Relaxed structures: F-43m TbNiSb(100) on Fm-3m AgCl(100)

4 cells of TbNiSb(100) on 5 of AgCl(100), with [01-1] along [01-3]; the film is strained by −2.6% and −2.6% in the plane and +1.4% along its normal. The learned potential PET-MAD placed the film on the substrate, for up to three pairs of terminations. DFT then relaxed up to 6 Å on each side of the interface, with the rest of the substrate held and the rest of the film rigid, and the same atoms of each slab alone.

The interface (40 Ag, 40 Cl, 28 Ni, 28 Sb and 28 Tb atoms), relaxed in r2SCAN+rVV10:
164
Lattice="3.8906 7.7811 0 -7.7811 3.8906 0 0 0 57.6" pbc="T T F"
Cl 0.009 0.025 7.189
Cl -3.882 3.916 7.189
Cl 0.009 3.916 7.189
Cl -3.882 7.806 7.189
Cl 0.009 7.806 7.189
Ag -1.936 1.965 7.399
Ag -5.827 5.856 7.399
Ag -1.936 5.856 7.399
Ag 1.954 5.856 7.399
Ag -1.936 9.746 7.399
Ag -7.759 3.911 9.969
Ag -3.868 3.911 9.969
Ag 0.022 3.911 9.969
Ag -3.868 7.801 9.969
Ag 0.022 7.801 9.969
Cl -1.923 1.969 10.098
Cl -5.814 5.86 10.098
Cl -1.923 5.86 10.098
Cl 1.968 5.86 10.098
Cl -1.923 9.75 10.098
Cl 0 0 12.817
Ag -1.945 1.945 12.817
Cl -3.891 3.891 12.817
Cl 0 3.891 12.817
Ag -5.836 5.836 12.817
Ag -1.945 5.836 12.817
Ag 1.945 5.836 12.817
Cl -3.891 7.781 12.817
Cl 0 7.781 12.817
Ag -1.945 9.726 12.817
Ag 0 0 15.568
Cl -1.945 1.945 15.568
Ag -3.891 3.891 15.568
Ag 0 3.891 15.568
Cl -5.836 5.836 15.568
Cl -1.945 5.836 15.568
Cl 1.945 5.836 15.568
Ag -3.891 7.781 15.568
Ag 0 7.781 15.568
Cl -1.945 9.726 15.568
Cl 0 0 18.32
Ag -1.945 1.945 18.32
Cl -3.891 3.891 18.32
Cl 0 3.891 18.32
Ag -5.836 5.836 18.32
Ag -1.945 5.836 18.32
Ag 1.945 5.836 18.32
Cl -3.891 7.781 18.32
Cl 0 7.781 18.32
Ag -1.945 9.726 18.32
Ag 0 0 21.07
Cl -1.945 1.945 21.07
Ag -3.891 3.891 21.07
Ag 0 3.891 21.07
Cl -5.836 5.836 21.07
Cl -1.945 5.836 21.07
Cl 1.945 5.836 21.07
Ag -3.891 7.781 21.07
Ag 0 7.781 21.07
Cl -1.945 9.726 21.07
Ag -1.94 4.327 23.239
Ag -1.362 1.518 23.816
Cl -4.379 3.772 23.754
Cl 0.394 7.886 23.763
Cl -4.031 7.954 23.847
Cl 0.386 3.44 23.863
Ag 1.987 5.901 23.912
Ag -1.916 9.376 23.962
Ag -5.509 5.871 24.878
Cl -3.704 11.451 25.064
Cl -1.72 5.927 25.303
Cl -2.757 2.245 26.36
Ag -3.693 4.565 26.521
Cl 1.934 5.95 27.174
Cl -2.37 8.744 27.166
Cl 0.058 3.025 27.331
Ag -6.32 4.194 27.263
Ag -4.941 6.67 27.526
Ag -1.208 5.657 27.627
Ag 0.274 8.03 27.597
Ni -2.129 3.199 28.399
Ni -4.167 9.058 28.551
Tb -4.293 4.333 29.655
Tb 0.018 2.199 29.798
Tb 1.529 6.231 29.809
Tb -2.022 8.04 29.76
Sb -3.221 10.922 30.027
Sb 0.84 9.259 30.062
Sb -1.319 5.007 30.181
Sb -4.992 7.307 30.206
Ni 2.674 8.122 31.536
Ni -1.19 10.071 31.494
Ni 0.722 4.231 31.591
Ni -3.134 6.163 31.584
Sb -0.229 2.276 33.136
Sb -4.132 4.233 33.109
Sb 1.706 6.189 33.134
Sb -2.164 8.121 33.115
Tb -1.206 5.204 33.235
Tb -5.095 7.148 33.232
Tb 0.737 9.101 33.185
Tb -3.145 11.036 33.166
Ni -2.179 3.259 34.761
Ni -6.069 5.205 34.761
Ni -0.233 7.15 34.761
Ni -4.124 9.095 34.761
Tb -0.233 2.287 36.363
Tb -4.124 4.232 36.363
Sb -1.206 5.205 36.363
Tb 1.712 6.177 36.363
Sb -5.096 7.15 36.363
Tb -2.179 8.123 36.363
Sb 0.739 9.095 36.363
Sb -3.151 11.041 36.363
Ni 0.739 4.232 37.964
Ni -3.151 6.177 37.964
Ni 2.685 8.123 37.964
Ni -1.206 10.068 37.964
Sb -0.233 2.287 39.566
Sb -4.124 4.232 39.566
Tb -1.206 5.205 39.566
Sb 1.712 6.177 39.566
Tb -5.096 7.15 39.566
Sb -2.179 8.123 39.566
Tb 0.739 9.095 39.566
Tb -3.151 11.041 39.566
Ni -2.179 3.259 41.167
Ni -6.069 5.205 41.167
Ni -0.233 7.15 41.167
Ni -4.124 9.095 41.167
Tb -0.233 2.287 42.769
Tb -4.124 4.232 42.769
Sb -1.206 5.205 42.769
Tb 1.712 6.177 42.769
Sb -5.096 7.15 42.769
Tb -2.179 8.123 42.769
Sb 0.739 9.095 42.769
Sb -3.151 11.041 42.769
Ni 0.739 4.232 44.371
Ni -3.151 6.177 44.371
Ni 2.685 8.123 44.371
Ni -1.206 10.068 44.371
Sb -0.233 2.282 45.954
Sb -4.119 4.24 45.953
Tb -1.199 5.204 45.952
Sb 1.717 6.185 45.953
Tb -5.098 7.155 45.951
Sb -2.178 8.118 45.954
Tb 0.738 9.1 45.951
Tb -3.144 11.04 45.952
Ni -2.175 3.261 47.535
Ni -6.066 5.208 47.534
Ni -0.23 7.153 47.534
Ni -4.12 9.097 47.535
Tb -0.263 2.22 49.138
Tb -4.082 4.308 49.135
Tb 1.754 6.253 49.135
Tb -2.209 8.056 49.138
Sb -1.189 5.204 49.155
Sb -5.104 7.16 49.156
Sb 0.732 9.106 49.156
Sb -3.135 11.04 49.155
Ni 0.74 4.235 50.405
Ni -1.205 10.07 50.405

The strained slab of F-43m TbNiSb(100) alone (28 Ni, 28 Sb and 28 Tb atoms), relaxed in r2SCAN+rVV10:
84
Lattice="3.8906 7.7811 0 -7.7811 3.8906 0 0 0 35.84" pbc="T T F"
Ni -2.162 3.261 7.117
Ni -4.108 9.097 7.117
Tb -0.143 2.251 8.339
Tb -4.184 4.272 8.338
Sb -1.194 5.2 8.322
Tb 1.652 6.217 8.338
Sb -5.078 7.159 8.322
Tb -2.088 8.087 8.339
Sb 0.758 9.104 8.323
Sb -3.139 11.036 8.322
Ni 0.755 4.234 9.956
Ni -3.135 6.179 9.956
Ni 2.7 8.124 9.956
Ni -1.19 10.07 9.956
Sb -0.208 2.284 11.519
Sb -4.117 4.239 11.519
Tb -1.195 5.197 11.528
Sb 1.719 6.184 11.519
Tb -5.076 7.162 11.528
Sb -2.153 8.12 11.519
Tb 0.76 9.107 11.528
Tb -3.14 11.033 11.528
Ni -2.162 3.261 13.116
Ni -6.052 5.207 13.116
Ni -0.216 7.152 13.116
Ni -4.107 9.097 13.116
Tb -0.216 2.289 14.718
Tb -4.107 4.234 14.718
Sb -1.189 5.207 14.718
Tb 1.729 6.179 14.718
Sb -5.079 7.152 14.718
Tb -2.162 8.125 14.718
Sb 0.756 9.097 14.718
Sb -3.134 11.043 14.718
Ni 0.757 4.234 16.319
Ni -3.134 6.179 16.319
Ni 2.702 8.125 16.319
Ni -1.189 10.07 16.319
Sb -0.216 2.289 17.921
Sb -4.107 4.234 17.921
Tb -1.189 5.207 17.921
Sb 1.729 6.179 17.921
Tb -5.079 7.152 17.921
Sb -2.162 8.125 17.921
Tb 0.756 9.097 17.921
Tb -3.134 11.043 17.921
Ni -2.162 3.261 19.523
Ni -6.052 5.207 19.523
Ni -0.216 7.152 19.523
Ni -4.107 9.097 19.523
Tb -0.216 2.289 21.124
Tb -4.107 4.234 21.124
Sb -1.189 5.207 21.124
Tb 1.729 6.179 21.124
Sb -5.079 7.152 21.124
Tb -2.162 8.125 21.124
Sb 0.756 9.097 21.124
Sb -3.134 11.043 21.124
Ni 0.757 4.234 22.726
Ni -3.134 6.179 22.726
Ni 2.702 8.125 22.726
Ni -1.189 10.07 22.726
Sb -0.216 2.284 24.309
Sb -4.101 4.242 24.308
Tb -1.182 5.206 24.307
Sb 1.734 6.187 24.308
Tb -5.08 7.157 24.306
Sb -2.161 8.12 24.309
Tb 0.755 9.102 24.306
Tb -3.127 11.042 24.307
Ni -2.158 3.263 25.89
Ni -6.048 5.21 25.889
Ni -0.213 7.155 25.889
Ni -4.103 9.099 25.89
Tb -0.246 2.222 27.494
Tb -4.065 4.31 27.49
Sb -1.172 5.206 27.51
Tb 1.771 6.255 27.49
Sb -5.086 7.162 27.511
Tb -2.191 8.058 27.494
Sb 0.749 9.107 27.511
Sb -3.118 11.042 27.51
Ni 0.757 4.237 28.761
Ni -1.188 10.072 28.761
